Relaxed structures from a DFT study of B on Ga's site next to Li on Ga's site in GaN (P63mc)

They can include metastable forms and reference structures, such as a clean host or a free molecule. Learned potentials proposed many of the starting structures, and made any amorphous part.

A periodic cell (BGa148LiN150, charge -1, net moment 1 μB), relaxed in HSE06:
300
Lattice="15.9242 0 0 -7.9621 13.7908 0 0 0 15.534" pbc="T T T"
Ga 9.62 1.846 0.006
B 12.716 1.763 0.012
Ga -0.094 1.903 0.001
Ga 11.15 4.548 0.029
Ga 4.776 4.594 0
Ga 7.962 4.595 0.003
Ga 9.574 7.34 -0.001
Ga 6.375 7.354 0
Ga -4.781 10.12 0.003
Ga 1.604 10.133 -0.001
Ga 4.779 10.111 0.001
Ga 7.954 10.129 -0.001
Ga -6.388 12.885 0.003
Ga -3.191 12.875 -0.001
Ga 0.008 12.877 0.002
Ga 3.228 12.902 0.008
Ga 6.321 12.928 0.004
Li -1.412 4.705 0.059
N 12.73 1.816 1.667
N 3.178 1.838 1.949
N 9.557 1.839 1.95
N 6.362 12.868 1.95
N -0.011 1.838 1.95
N 6.371 1.837 1.951
N -1.597 4.595 2.007
N 1.596 4.598 1.951
N 4.78 4.595 1.955
N 7.962 4.595 1.955
N 11.144 4.589 1.955
N -3.189 7.363 1.956
N 0 7.36 1.952
N 3.187 7.356 1.953
N 6.373 7.354 1.954
N 9.559 7.351 1.952
N -4.781 10.118 1.957
N -1.594 10.117 1.952
N 1.595 10.12 1.953
N 4.778 10.109 1.954
N 7.961 10.115 1.952
N -6.374 12.871 1.956
N -3.188 12.872 1.954
N 0 12.872 1.953
N 3.187 12.868 1.951
Ga 11.179 0.936 2.517
Ga 14.3 0.939 2.509
Ga 12.775 3.653 2.488
Ga 1.575 0.926 2.577
Ga 4.77 0.922 2.582
Ga 7.965 0.919 2.584
Ga -0.03 3.696 2.561
Ga 3.174 3.68 2.582
Ga 6.368 3.676 2.589
Ga 9.556 3.676 2.59
Ga -1.597 6.403 2.563
Ga 1.583 6.432 2.578
Ga 4.775 6.434 2.586
Ga 7.966 6.435 2.588
Ga 11.161 6.432 2.584
Ga -3.185 9.19 2.585
Ga -0.002 9.188 2.581
Ga 3.182 9.191 2.587
Ga 6.371 9.192 2.589
Ga 9.555 9.192 2.585
Ga 4.778 11.947 2.587
Ga -4.782 11.955 2.589
Ga -1.595 11.951 2.586
Ga 1.593 11.955 2.586
Ga 7.957 11.957 2.583
N 1.588 0.917 4.536
N 4.776 0.921 4.54
N 7.963 0.919 4.538
N 11.159 0.924 4.49
N 14.312 0.925 4.488
N 12.727 3.649 4.491
N 0.009 3.673 4.539
N 3.186 3.677 4.54
N 6.37 3.676 4.544
N 9.55 3.676 4.538
N -1.596 6.445 4.544
N 1.592 6.436 4.54
N 4.778 6.435 4.542
N 7.963 6.434 4.544
N 11.147 6.431 4.54
N -3.188 9.197 4.543
N 0.001 9.198 4.54
N 3.185 9.194 4.543
N 6.369 9.193 4.544
N 9.552 9.192 4.542
N 4.776 11.948 4.537
N -4.78 11.953 4.544
N -1.594 11.954 4.542
N 1.592 11.955 4.54
N 7.959 11.953 4.538
Ga -0.012 1.841 5.149
Ga -1.601 4.589 5.124
Ga 3.178 1.839 5.172
Ga 6.369 1.837 5.176
Ga 9.564 1.835 5.156
Ga 12.737 1.84 5.163
Ga 1.586 4.594 5.171
Ga 4.774 4.595 5.175
Ga 7.963 4.595 5.179
Ga 11.158 4.584 5.153
Ga -3.181 7.353 5.173
Ga -0.006 7.352 5.17
Ga 3.181 7.352 5.173
Ga 6.37 7.353 5.177
Ga 9.559 7.351 5.176
Ga -4.778 10.113 5.176
Ga -1.593 10.112 5.174
Ga 1.591 10.114 5.175
Ga 4.776 10.112 5.178
Ga 7.961 10.115 5.177
Ga -6.374 12.875 5.174
Ga -3.187 12.873 5.176
Ga -0.001 12.872 5.176
Ga 3.187 12.88 5.156
Ga 6.365 12.883 5.154
N -0.006 1.835 7.112
N 3.181 1.837 7.129
N 6.37 1.837 7.132
N 9.557 1.836 7.116
N 12.737 1.835 7.119
N -1.598 4.593 7.102
N 1.59 4.595 7.13
N 4.777 4.595 7.131
N 7.964 4.594 7.135
N 11.148 4.593 7.116
N -3.188 7.354 7.132
N -0.001 7.356 7.129
N 3.186 7.355 7.129
N 6.371 7.354 7.133
N 9.555 7.353 7.132
N -4.78 10.114 7.132
N -1.594 10.114 7.13
N 1.592 10.115 7.131
N 4.777 10.115 7.133
N 7.961 10.114 7.133
N -6.373 12.872 7.131
N -3.187 12.872 7.132
N 0 12.872 7.132
N 3.185 12.873 7.116
N 6.367 12.872 7.114
Ga 1.583 0.923 7.764
Ga 4.773 0.92 7.768
Ga 7.965 0.921 7.766
Ga 11.146 0.918 7.757
Ga 14.332 0.918 7.754
Ga -0.011 3.675 7.754
Ga 3.18 3.676 7.765
Ga 6.369 3.676 7.768
Ga 9.562 3.673 7.763
Ga 12.743 3.679 7.752
Ga -1.593 6.426 7.756
Ga 1.59 6.434 7.762
Ga 4.776 6.434 7.766
Ga 7.964 6.434 7.768
Ga 11.148 6.429 7.764
Ga -3.186 9.192 7.766
Ga -0.001 9.192 7.765
Ga 3.183 9.193 7.766
Ga 6.37 9.194 7.768
Ga 9.554 9.192 7.768
Ga -4.781 11.953 7.767
Ga -1.594 11.951 7.767
Ga 1.595 11.954 7.765
Ga 4.777 11.958 7.763
Ga 7.956 11.955 7.765
N 1.583 0.923 9.721
N 4.774 0.921 9.724
N 7.967 0.922 9.724
N 11.143 0.916 9.708
N 14.331 0.915 9.703
N -0.009 3.674 9.716
N 3.184 3.675 9.718
N 6.37 3.676 9.722
N 9.561 3.671 9.726
N 12.74 3.675 9.707
N -1.593 6.427 9.714
N 1.593 6.436 9.712
N 4.778 6.435 9.72
N 7.964 6.434 9.723
N 11.146 6.425 9.721
N -3.186 9.193 9.718
N -0.001 9.195 9.718
N 3.184 9.194 9.72
N 6.37 9.193 9.722
N 9.553 9.191 9.724
N -4.781 11.953 9.721
N -1.594 11.953 9.722
N 1.597 11.955 9.722
N 4.777 11.957 9.723
N 7.955 11.955 9.723
Ga 12.74 1.834 10.327
Ga -0.015 1.838 10.371
Ga 3.176 1.839 10.362
Ga 6.369 1.837 10.36
Ga 9.564 1.833 10.369
Ga -1.597 4.593 10.373
Ga 1.585 4.595 10.353
Ga 4.774 4.595 10.357
Ga 7.965 4.593 10.355
Ga 11.158 4.588 10.366
Ga -3.182 7.351 10.356
Ga -0.002 7.351 10.355
Ga 3.181 7.353 10.357
Ga 6.37 7.353 10.357
Ga 9.56 7.351 10.361
Ga -4.777 10.113 10.359
Ga -1.593 10.111 10.359
Ga 1.591 10.113 10.358
Ga 4.776 10.115 10.355
Ga 7.962 10.116 10.36
Ga -6.374 12.876 10.359
Ga -3.188 12.871 10.359
Ga 0 12.871 10.358
Ga 3.186 12.879 10.367
Ga 6.367 12.882 10.37
N -0.034 1.827 12.323
N 3.172 1.837 12.315
N 6.373 1.835 12.315
N 9.577 1.828 12.333
N 12.736 1.826 12.259
N -1.611 4.585 12.333
N 1.59 4.6 12.294
N 4.778 4.595 12.309
N 7.968 4.592 12.309
N 11.169 4.575 12.333
N 9.563 7.347 12.316
N -3.19 7.355 12.298
N 0.002 7.355 12.297
N 3.187 7.356 12.308
N 6.373 7.353 12.311
N -4.779 10.116 12.31
N -1.594 10.113 12.311
N 1.595 10.121 12.311
N 4.778 10.115 12.307
N 7.962 10.118 12.315
N -6.376 12.875 12.311
N -3.188 12.872 12.312
N 0.001 12.872 12.311
N 3.189 12.889 12.328
N 6.362 12.892 12.332
Ga 4.769 0.922 12.949
Ga 6.369 3.677 12.946
Ga 9.56 3.674 12.949
Ga 1.586 6.433 12.947
Ga 4.776 6.434 12.947
Ga 7.967 6.433 12.947
Ga 3.184 9.193 12.946
Ga 6.37 9.193 12.946
Ga 9.557 9.192 12.948
Ga -4.784 11.955 12.948
Ga -1.594 11.95 12.948
Ga 1.597 11.959 12.949
Ga 4.777 11.95 12.949
Ga 1.565 0.926 12.961
Ga 7.971 0.918 12.951
Ga 11.192 0.937 12.987
Ga 14.284 0.946 13
Ga 12.759 3.62 12.957
Ga 0.001 3.679 12.988
Ga 3.173 3.682 12.951
Ga -1.593 6.438 12.989
Ga 11.165 6.424 12.952
Ga -3.186 9.187 12.953
Ga 0 9.188 12.951
Ga 7.955 11.963 12.952
N 1.533 0.918 14.909
N 4.772 0.925 14.902
N 8.007 0.927 14.905
N 12.525 3.231 14.92
N 0.053 3.65 14.87
N 3.199 3.681 14.898
N 6.377 3.676 14.898
N 9.551 3.673 14.898
N 1.596 6.44 14.895
N 4.783 6.437 14.9
N 7.969 6.433 14.9
N 11.171 6.386 14.905
N -1.595 6.518 14.874
N -3.201 9.211 14.901
N 0.019 9.225 14.9
N 3.189 9.198 14.898
N 6.372 9.194 14.898
N 9.55 9.192 14.902
N 4.777 11.945 14.897
N -4.792 11.962 14.901
N -1.59 11.963 14.9
N 1.623 11.995 14.902
N 7.926 11.987 14.905
N 11.352 1.018 14.981
N 14.081 1.037 14.987
Ga 3.148 1.844 15.526
Ga 6.381 1.838 15.532
Ga 1.562 4.583 15.522
Ga -3.149 7.342 15.531
Ga -0.023 7.349 15.521
Ga 3.177 7.351 15.532
Ga -1.593 10.111 15.528

A periodic cell (BGa148LiN150, charge -2), relaxed in HSE06:
300
Lattice="15.9242 0 0 -7.9621 13.7908 0 0 0 15.534" pbc="T T T"
Ga 7.96 4.597 -0.001
Ga -0.002 12.871 -0.002
N 3.184 1.842 1.947
N 1.605 4.623 1.903
N 4.782 4.598 1.946
N 0.019 7.347 1.896
N -3.181 7.357 1.945
N 3.174 7.35 1.9
N 6.369 7.356 1.949
N -1.589 10.111 1.948
N 1.593 10.117 1.948
N 0.001 1.824 1.957
N 6.369 1.84 1.955
N 9.552 1.838 1.955
N 12.738 1.837 1.953
N -1.607 4.602 1.952
N 7.961 4.598 1.956
N 11.143 4.597 1.953
N 9.556 7.354 1.951
N -4.775 10.112 1.955
N 4.777 10.11 1.952
N 7.963 10.111 1.954
N -6.367 12.867 1.954
N -3.183 12.872 1.952
N 0 12.871 1.955
N 3.184 12.87 1.955
N 6.368 12.866 1.952
Ga 0.008 3.685 2.524
Ga 1.588 0.923 2.581
Ga 4.77 0.924 2.584
Ga 7.96 0.921 2.588
Ga 11.15 0.921 2.585
Ga 14.338 0.922 2.581
Ga 3.171 3.69 2.558
Ga 6.365 3.68 2.587
Ga 9.555 3.679 2.586
Ga 12.745 3.681 2.582
Ga -1.579 6.432 2.557
Ga 1.595 6.43 2.567
Ga 4.765 6.437 2.563
Ga 7.961 6.437 2.586
Ga 11.154 6.435 2.582
Ga -3.18 9.189 2.583
Ga 0.005 9.178 2.561
Ga 3.182 9.182 2.564
Ga 6.369 9.193 2.586
Ga 9.556 9.192 2.587
Ga -1.593 11.949 2.586
Ga 4.778 11.95 2.586
Ga -4.777 11.952 2.586
Ga 1.593 11.95 2.588
Ga 7.962 11.954 2.584
N 1.595 0.92 4.542
N 4.776 0.921 4.542
N 7.96 0.92 4.544
N 11.145 0.918 4.541
N 14.331 0.918 4.541
N 0.004 3.681 4.508
N 3.184 3.681 4.524
N 6.366 3.68 4.545
N 9.553 3.679 4.543
N 12.739 3.679 4.541
N -1.587 6.44 4.522
N 1.594 6.439 4.526
N 4.775 6.438 4.525
N 7.961 6.438 4.543
N 11.149 6.438 4.54
N -3.182 9.193 4.541
N 0.002 9.192 4.523
N 3.185 9.191 4.526
N 6.369 9.193 4.543
N 9.555 9.193 4.543
N 1.592 11.949 4.545
N 4.777 11.95 4.542
N -4.776 11.951 4.543
N -1.593 11.951 4.543
N 7.963 11.951 4.541
Ga 3.182 1.848 5.176
Ga 6.366 1.841 5.179
Ga 9.555 1.84 5.178
Ga 12.741 1.84 5.174
Ga 0.001 1.851 5.167
Ga -1.58 4.597 5.164
Ga 1.587 4.595 5.16
Ga 4.767 4.6 5.176
Ga 7.96 4.598 5.179
Ga 11.151 4.598 5.177
Ga -3.175 7.351 5.175
Ga 0.001 7.354 5.166
Ga 3.183 7.354 5.169
Ga 6.364 7.352 5.178
Ga 9.558 7.354 5.18
Ga -4.774 10.113 5.179
Ga -1.587 10.108 5.176
Ga 1.592 10.105 5.174
Ga 4.773 10.11 5.177
Ga 7.962 10.114 5.179
Ga -6.37 12.876 5.177
Ga -3.186 12.874 5.18
Ga -0.001 12.871 5.179
Ga 3.186 12.871 5.178
Ga 6.37 12.874 5.178
N 0 1.849 7.124
N 6.367 1.841 7.133
N 9.553 1.839 7.132
N 12.738 1.838 7.124
N 3.184 1.851 7.131
N -1.584 4.6 7.124
N 1.591 4.599 7.11
N 4.769 4.603 7.135
N 7.96 4.598 7.133
N 11.147 4.599 7.128
N -3.177 7.352 7.13
N 0.001 7.358 7.113
N 3.187 7.357 7.118
N 6.364 7.353 7.135
N 9.556 7.354 7.135
N -4.774 10.113 7.132
N -1.586 10.11 7.133
N 1.592 10.107 7.133
N 4.772 10.11 7.133
N 7.962 10.113 7.133
N -6.369 12.873 7.129
N -3.184 12.874 7.134
N -0.001 12.871 7.133
N 3.184 12.871 7.131
N 6.369 12.871 7.13
Ga 1.589 0.928 7.77
Ga 4.768 0.927 7.775
Ga 7.96 0.922 7.771
Ga 11.15 0.922 7.77
Ga 14.336 0.927 7.769
Ga 0.011 3.687 7.798
Ga 3.166 3.69 7.791
Ga 6.361 3.683 7.77
Ga 9.557 3.68 7.771
Ga 12.748 3.68 7.766
Ga -1.577 6.434 7.782
Ga 1.591 6.433 7.753
Ga 4.764 6.44 7.785
Ga 7.96 6.437 7.773
Ga 11.156 6.435 7.775
Ga -3.18 9.189 7.772
Ga 0.003 9.179 7.783
Ga 3.183 9.182 7.782
Ga 6.368 9.194 7.771
Ga 9.557 9.194 7.772
Ga -1.594 11.949 7.773
Ga 1.593 11.948 7.768
Ga -4.779 11.954 7.772
Ga 4.779 11.952 7.772
Ga 7.963 11.956 7.773
N 1.596 0.921 9.709
N 4.768 0.927 9.727
N 7.957 0.921 9.722
N 11.143 0.918 9.72
N 14.33 0.921 9.709
N 0.024 3.696 9.741
N 3.158 3.701 9.743
N 6.363 3.683 9.72
N 9.552 3.68 9.721
N 12.739 3.674 9.704
N -1.563 6.446 9.728
N 1.595 6.446 9.673
N 4.755 6.446 9.742
N 7.958 6.44 9.727
N 11.158 6.437 9.726
N -3.18 9.191 9.722
N 0.006 9.175 9.74
N 3.182 9.175 9.739
N 6.369 9.194 9.723
N 9.557 9.194 9.724
N -1.594 11.947 9.726
N 1.591 11.95 9.719
N 4.775 11.946 9.723
N -4.777 11.951 9.722
N 7.963 11.954 9.723
Ga 6.362 1.844 10.36
Ga 9.555 1.841 10.36
Ga 12.747 1.844 10.36
Ga 0.003 1.854 10.406
Ga 3.164 1.862 10.369
Ga -1.584 4.59 10.404
Ga 4.761 4.598 10.371
Ga 7.959 4.597 10.361
Ga 11.16 4.592 10.366
Ga -3.156 7.345 10.374
Ga 0.049 7.322 10.411
Ga 3.134 7.329 10.415
Ga 6.356 7.354 10.365
Ga 9.562 7.352 10.363
Ga -4.77 10.112 10.361
Ga -1.584 10.1 10.365
Ga 1.593 10.11 10.362
Ga 4.77 10.105 10.364
Ga 7.962 10.117 10.361
Ga -6.37 12.886 10.367
Ga -3.189 12.876 10.362
Ga -0.001 12.871 10.358
Ga 3.185 12.872 10.359
Ga 6.37 12.883 10.367
Ga 1.574 4.668 10.474
N 0.003 1.774 12.288
N 6.364 1.842 12.312
N 9.547 1.836 12.313
N 12.732 1.833 12.307
N 3.161 1.9 12.317
N -1.663 4.624 12.279
N 4.789 4.599 12.312
N 7.956 4.597 12.311
N 11.128 4.592 12.311
N 6.328 7.35 12.317
N -3.13 7.358 12.32
N 9.56 7.351 12.315
N -4.763 10.107 12.313
N -1.555 10.078 12.317
N 1.593 10.122 12.308
N 4.749 10.079 12.316
N 7.96 10.106 12.313
N 6.351 12.849 12.314
N -6.353 12.859 12.314
N -3.18 12.878 12.315
N -0.002 12.871 12.31
N 3.179 12.867 12.311
N 1.686 4.959 12.378
N 0.242 7.233 12.385
N 2.991 7.274 12.392
Ga 7.954 0.921 12.945
Ga 11.155 0.923 12.943
Ga 14.364 0.947 12.932
Ga 1.558 0.951 12.937
Ga 4.748 0.95 12.941
Li 0.007 3.733 12.945
Ga 6.359 3.684 12.947
Ga 9.553 3.681 12.945
Ga 12.776 3.691 12.933
Ga 3.109 3.788 12.94
Ga -1.487 6.365 12.936
B 1.629 6.411 12.915
Ga 4.699 6.425 12.94
Ga 7.948 6.436 12.942
Ga 11.185 6.429 12.936
Ga 0.055 9.119 12.942
Ga 3.142 9.147 12.948
Ga -3.165 9.179 12.946
Ga 6.36 9.189 12.945
Ga 9.561 9.192 12.944
Ga -1.585 11.936 12.943
Ga 1.59 11.95 12.946
Ga 4.768 11.935 12.944
Ga -4.775 11.95 12.947
Ga 7.962 11.962 12.939
N 1.609 6.444 14.62
N 1.595 0.912 14.9
N 4.773 0.922 14.897
N 7.958 0.919 14.901
N 11.143 0.917 14.9
N 14.327 0.912 14.898
N 3.189 3.685 14.893
N 6.371 3.678 14.902
N 9.55 3.678 14.902
N 12.729 3.674 14.898
N -1.582 6.434 14.892
N 4.778 6.435 14.892
N 7.961 6.438 14.897
N 11.154 6.437 14.895
N -3.181 9.194 14.901
N 0.009 9.192 14.892
N 3.183 9.198 14.898
N 6.37 9.194 14.899
N 9.557 9.193 14.899
N -4.774 11.947 14.902
N -1.591 11.948 14.898
N 4.773 11.945 14.9
N 7.963 11.949 14.898
N 1.59 11.954 14.9
N -0.005 3.674 14.972
Ga 1.554 4.616 15.413
Ga 0.042 7.322 15.442
Ga 6.363 1.841 15.531
Ga 9.555 1.84 15.531
Ga 12.748 1.842 15.522
Ga 0.001 1.875 15.502
Ga 3.169 1.852 15.517
Ga -1.564 4.574 15.499
Ga 4.767 4.596 15.523
Ga 11.156 4.593 15.526
Ga -3.163 7.345 15.517
Ga 3.148 7.331 15.452
Ga 6.362 7.353 15.525
Ga 9.562 7.352 15.526
Ga -4.771 10.111 15.532
Ga -1.584 10.103 15.524
Ga 1.593 10.113 15.528
Ga 4.773 10.108 15.529
Ga 7.963 10.115 15.53
Ga -6.37 12.88 15.527
Ga -3.186 12.875 15.527
Ga 3.186 12.872 15.531
Ga 6.37 12.879 15.524

A periodic cell (BGa148LiN150, charge -1, net moment 1 μB), relaxed in DD-r2SCAN (18.4% exact exchange):
300
Lattice="15.8551 0 0 -7.9275 13.7309 0 0 0 15.4707" pbc="T T T"
Ga 9.578 1.838 0.006
B 12.662 1.754 0.013
Ga -0.092 1.894 0.001
Ga 11.102 4.533 0.03
Ga 4.756 4.574 0
Ga 7.929 4.575 0.003
Ga 6.347 7.323 0.001
Ga 9.532 7.309 0
Ga -4.76 10.077 0.003
Ga 1.597 10.089 0
Ga 4.759 10.067 0.002
Ga 7.92 10.085 -0.001
Ga -6.36 12.829 0.004
Ga -3.177 12.819 0
Ga 0.008 12.821 0.002
Ga 3.214 12.847 0.008
Ga 6.295 12.871 0.005
Li -1.417 4.678 0.053
N 12.676 1.808 1.667
N -0.01 1.83 1.942
N 3.164 1.83 1.941
N 6.344 1.829 1.943
N 9.516 1.832 1.942
N 1.589 4.578 1.942
N 4.759 4.576 1.947
N 7.928 4.575 1.947
N 11.095 4.57 1.948
N -3.176 7.332 1.947
N 0.001 7.329 1.943
N 3.173 7.324 1.945
N 6.345 7.322 1.946
N 9.517 7.32 1.945
N -4.76 10.074 1.949
N -1.586 10.073 1.943
N 1.589 10.076 1.945
N 4.758 10.066 1.946
N 7.927 10.071 1.944
N -6.346 12.815 1.948
N -3.173 12.817 1.946
N 0 12.817 1.945
N 3.174 12.813 1.943
N 6.335 12.812 1.942
N -1.591 4.575 1.999
Ga 11.13 0.932 2.509
Ga 14.239 0.935 2.501
Ga 12.718 3.638 2.48
Ga -0.029 3.68 2.549
Ga 1.569 0.922 2.567
Ga 4.75 0.919 2.572
Ga 7.931 0.915 2.574
Ga 3.161 3.664 2.571
Ga 6.341 3.661 2.579
Ga 9.514 3.66 2.58
Ga -1.59 6.376 2.551
Ga 1.576 6.404 2.567
Ga 4.755 6.407 2.576
Ga 7.932 6.407 2.578
Ga 11.113 6.405 2.574
Ga -0.001 9.148 2.57
Ga -3.171 9.151 2.575
Ga 3.169 9.152 2.577
Ga 6.343 9.153 2.579
Ga 9.514 9.153 2.575
Ga -4.761 11.903 2.579
Ga -1.587 11.9 2.576
Ga 1.587 11.903 2.576
Ga 4.757 11.895 2.577
Ga 7.923 11.905 2.573
N 1.582 0.913 4.517
N 4.755 0.917 4.521
N 7.929 0.915 4.52
N 11.11 0.92 4.473
N 14.25 0.921 4.47
N 12.671 3.633 4.474
N 0.009 3.657 4.52
N 3.173 3.661 4.522
N 6.343 3.661 4.525
N 9.508 3.66 4.52
N -1.588 6.418 4.524
N 1.586 6.408 4.521
N 4.758 6.408 4.523
N 7.928 6.406 4.525
N 11.099 6.404 4.521
N -3.174 9.158 4.524
N 0.001 9.158 4.521
N 3.171 9.155 4.524
N 6.342 9.153 4.525
N 9.511 9.153 4.523
N -4.759 11.902 4.526
N -1.586 11.903 4.524
N 1.585 11.903 4.521
N 4.755 11.896 4.519
N 7.925 11.901 4.52
Ga -0.011 1.833 5.128
Ga 9.523 1.827 5.136
Ga 12.682 1.832 5.142
Ga -1.593 4.569 5.103
Ga 1.58 4.574 5.149
Ga 11.11 4.565 5.133
Ga -0.005 7.321 5.148
Ga 3.173 12.824 5.136
Ga 6.338 12.827 5.134
Ga 3.165 1.831 5.151
Ga 6.342 1.83 5.155
Ga 4.754 4.575 5.154
Ga 7.929 4.575 5.159
Ga -3.167 7.322 5.152
Ga 3.167 7.321 5.152
Ga 6.342 7.322 5.157
Ga 9.517 7.32 5.156
Ga -4.757 10.07 5.156
Ga -1.586 10.069 5.153
Ga 1.584 10.07 5.154
Ga 4.756 10.069 5.158
Ga 7.927 10.071 5.156
Ga -6.346 12.819 5.154
Ga -3.173 12.817 5.156
Ga 0 12.816 5.155
N -0.006 1.827 7.083
N 3.168 1.829 7.1
N 6.342 1.829 7.103
N 9.515 1.828 7.087
N 12.682 1.827 7.09
N -1.591 4.573 7.072
N 1.584 4.575 7.1
N 4.757 4.576 7.102
N 7.93 4.574 7.106
N 11.099 4.573 7.087
N -3.174 7.323 7.102
N 0 7.324 7.099
N 3.172 7.324 7.099
N 6.343 7.322 7.103
N 9.514 7.322 7.103
N -4.759 10.07 7.103
N -1.586 10.071 7.101
N 1.586 10.072 7.101
N 4.757 10.071 7.104
N 7.927 10.07 7.104
N -6.345 12.816 7.102
N -3.172 12.816 7.103
N 0 12.817 7.103
N 3.171 12.818 7.087
N 6.34 12.817 7.085
Ga 1.577 0.919 7.732
Ga 4.753 0.916 7.737
Ga 7.931 0.917 7.735
Ga 11.098 0.914 7.726
Ga 14.271 0.914 7.723
Ga -0.01 3.66 7.722
Ga 3.167 3.661 7.733
Ga 6.342 3.661 7.737
Ga 9.52 3.658 7.732
Ga 12.688 3.663 7.72
Ga -1.586 6.398 7.724
Ga 1.583 6.407 7.73
Ga 4.755 6.407 7.735
Ga 7.93 6.407 7.737
Ga 11.1 6.401 7.732
Ga -3.171 9.152 7.734
Ga -0.001 9.152 7.733
Ga 3.17 9.153 7.735
Ga 6.342 9.154 7.737
Ga 9.513 9.153 7.737
Ga -4.76 11.901 7.736
Ga -1.587 11.9 7.736
Ga 1.589 11.902 7.734
Ga 4.757 11.906 7.732
Ga 7.922 11.904 7.734
N 1.577 0.919 9.681
N 4.754 0.917 9.684
N 7.933 0.918 9.685
N 11.095 0.912 9.669
N 14.269 0.911 9.664
N -0.008 3.658 9.675
N 3.17 3.66 9.677
N 6.343 3.66 9.682
N 9.52 3.656 9.686
N 12.686 3.66 9.667
N -1.586 6.4 9.673
N 1.586 6.408 9.672
N 4.757 6.407 9.68
N 7.93 6.406 9.683
N 11.098 6.398 9.681
N -3.172 9.154 9.678
N 0 9.156 9.678
N 3.171 9.155 9.68
N 6.343 9.154 9.682
N 9.512 9.152 9.684
N -4.76 11.902 9.681
N -1.586 11.901 9.682
N 1.59 11.904 9.682
N 4.757 11.906 9.684
N 7.921 11.903 9.684
Ga -0.014 1.831 10.328
Ga 3.163 1.832 10.32
Ga 6.342 1.829 10.318
Ga 9.523 1.825 10.327
Ga 12.686 1.826 10.286
Ga -1.589 4.574 10.329
Ga 1.579 4.576 10.31
Ga 4.753 4.575 10.315
Ga 7.931 4.574 10.314
Ga 11.11 4.569 10.323
Ga -3.168 7.319 10.314
Ga -0.002 7.32 10.312
Ga 3.168 7.321 10.315
Ga 6.342 7.321 10.316
Ga 9.519 7.319 10.319
Ga -4.755 10.069 10.317
Ga -1.586 10.067 10.317
Ga 1.584 10.07 10.316
Ga 4.756 10.071 10.313
Ga 7.928 10.072 10.318
Ga -6.346 12.82 10.317
Ga -3.174 12.816 10.317
Ga 0.001 12.815 10.316
Ga 3.172 12.823 10.325
Ga 6.34 12.827 10.328
N 12.681 1.819 12.211
N 1.584 4.58 12.243
N -3.176 7.324 12.247
N 0.003 7.324 12.246
N -0.033 1.82 12.271
N 3.158 1.829 12.265
N 6.346 1.827 12.265
N 9.536 1.82 12.283
N -1.602 4.566 12.28
N 4.758 4.575 12.258
N 7.934 4.573 12.259
N 11.121 4.556 12.282
N 3.174 7.324 12.257
N 6.346 7.322 12.26
N 9.521 7.316 12.266
N -4.758 10.072 12.26
N -1.586 10.069 12.26
N 1.588 10.077 12.26
N 4.758 10.071 12.257
N 7.927 10.075 12.264
N -6.348 12.819 12.26
N -3.174 12.817 12.261
N 0.001 12.816 12.261
N 3.175 12.834 12.278
N 6.335 12.836 12.281
Ga 1.559 0.923 12.908
Ga 4.748 0.918 12.897
Ga 7.937 0.914 12.899
Ga 11.144 0.933 12.934
Ga 14.224 0.942 12.946
Ga 12.706 3.608 12.901
Ga 0.001 3.664 12.934
Ga 3.16 3.666 12.898
Ga 6.342 3.661 12.894
Ga 9.519 3.659 12.897
Ga -1.586 6.41 12.934
Ga 1.579 6.405 12.894
Ga 4.755 6.407 12.895
Ga 7.933 6.405 12.895
Ga 11.117 6.397 12.899
Ga -3.172 9.147 12.9
Ga 0.001 9.148 12.899
Ga 3.17 9.153 12.894
Ga 6.343 9.154 12.893
Ga 9.516 9.153 12.896
Ga -4.763 11.903 12.896
Ga -1.587 11.899 12.895
Ga 1.59 11.907 12.897
Ga 4.757 11.899 12.897
Ga 7.921 11.912 12.899
N 1.528 0.914 14.848
N 4.751 0.921 14.841
N 7.972 0.924 14.844
N 0.054 3.633 14.808
N 3.185 3.665 14.837
N 6.35 3.661 14.837
N 9.512 3.658 14.837
N 1.59 6.413 14.834
N 4.763 6.41 14.839
N 7.935 6.405 14.839
N 11.122 6.361 14.844
N -1.589 6.491 14.811
N -3.187 9.171 14.84
N 0.019 9.184 14.839
N 3.176 9.158 14.837
N 6.344 9.154 14.837
N 9.509 9.153 14.841
N -4.771 11.91 14.84
N -1.582 11.911 14.84
N 1.616 11.942 14.842
N 4.757 11.893 14.836
N 7.892 11.935 14.844
N 11.299 1.011 14.918
N 14.026 1.029 14.924
N 12.475 3.226 14.859
Ga 3.135 1.836 15.463
Ga 6.353 1.83 15.469
Ga 1.554 4.564 15.459
Ga -3.136 7.311 15.468
Ga -0.023 7.315 15.458
Ga 3.164 7.32 15.469
Ga -1.586 10.067 15.465
